Relaxed structures: Ru(0001) on ZnF2(110) (rutile structure)

The metal film is strained to fit the substrate, and the learned potential PET-MAD placed it. DFT then relaxed the substrate's upper half and the film's two nearest planes, with the rest of the film rigid.

The substrate's slab alone (36 F and 18 Zn atoms), relaxed in r2SCAN+rVV10:
54
Lattice="-6.6226 3.1184 0 -6.6226 -6.2368 0 0 0 28.6988" pbc="T T F"
F -9.934 -3.122 5.5
F -9.934 -0.003 5.5
F -3.312 -0.003 5.5
F -7.851 -4.679 6.632
F -5.395 -4.679 6.633
Zn -9.934 -1.562 6.641
F -7.851 -1.56 6.632
F -5.395 -1.56 6.633
Zn -3.312 -1.562 6.641
F -7.851 1.558 6.632
F -5.395 1.558 6.633
Zn -3.312 1.556 6.641
Zn -6.623 -3.119 6.827
Zn -6.623 -0.001 6.827
Zn -0.001 -0.001 6.827
F -9.934 -3.119 8.071
F -9.934 -0.001 8.071
F -3.311 -0.001 8.071
F -6.623 -3.119 8.789
F -6.623 0 8.789
F -0.001 0 8.789
F -8.628 -4.678 10.085
Zn -6.623 -4.678 10.085
Zn -9.934 -3.118 10.085
Zn -3.311 -3.118 10.085
F -11.24 -1.559 10.085
F -8.628 -1.559 10.085
Zn -6.623 -1.559 10.085
F -4.617 -1.559 10.085
F -2.005 -1.559 10.085
Zn -3.311 0 10.085
Zn -6.623 1.559 10.085
F -4.617 1.559 10.085
F -6.623 -3.119 11.38
F -6.623 0 11.38
F 0 0 11.38
F -9.936 -3.12 12.098
F -3.313 -3.12 12.098
F -3.313 -0.001 12.098
Zn -6.625 -3.119 13.34
Zn -6.625 -0.001 13.34
Zn -0.002 -0.001 13.34
F -7.853 -4.678 13.536
F -5.397 -4.678 13.535
Zn -9.936 -1.561 13.528
F -7.853 -1.56 13.536
F -5.397 -1.56 13.535
Zn -3.314 -1.561 13.528
F -7.853 1.559 13.536
F -5.397 1.558 13.535
Zn -3.314 1.557 13.528
F -9.937 -3.12 14.668
F -3.314 -3.12 14.668
F -3.314 -0.002 14.668

The strained film alone (40 Ru atoms), relaxed in r2SCAN+rVV10:
40
Lattice="-6.6226 3.1184 0 -6.6226 -6.2368 0 0 0 28.6988" pbc="T T F"
Ru -6.388 -5.881 16.98
Ru -8.375 -4.01 16.98
Ru -5.726 -3.387 16.98
Ru -3.077 -2.763 16.98
Ru -10.362 -2.139 16.98
Ru -7.713 -1.516 16.98
Ru -5.063 -0.892 16.98
Ru -2.414 -0.268 16.98
Ru -7.05 0.979 16.98
Ru -4.401 1.603 16.98
Ru -6.871 -4.418 19.045
Ru -4.222 -3.794 19.045
Ru -11.507 -3.17 19.045
Ru -8.858 -2.547 19.045
Ru -6.209 -1.923 19.045
Ru -3.56 -1.299 19.045
Ru -0.91 -0.676 19.045
Ru -8.195 -0.052 19.045
Ru -5.546 0.572 19.045
Ru -2.897 1.195 19.045
Ru -6.396 -5.879 21.184
Ru -8.382 -4.008 21.184
Ru -5.733 -3.384 21.184
Ru -3.084 -2.761 21.184
Ru -10.369 -2.137 21.184
Ru -7.72 -1.513 21.184
Ru -5.071 -0.89 21.184
Ru -2.422 -0.266 21.184
Ru -7.058 0.981 21.184
Ru -4.409 1.605 21.184
Ru -6.837 -4.424 23.312
Ru -4.188 -3.8 23.312
Ru -11.473 -3.176 23.312
Ru -8.824 -2.553 23.312
Ru -6.175 -1.929 23.312
Ru -3.526 -1.306 23.312
Ru -0.877 -0.682 23.312
Ru -8.162 -0.058 23.312
Ru -5.513 0.566 23.312
Ru -2.864 1.189 23.312
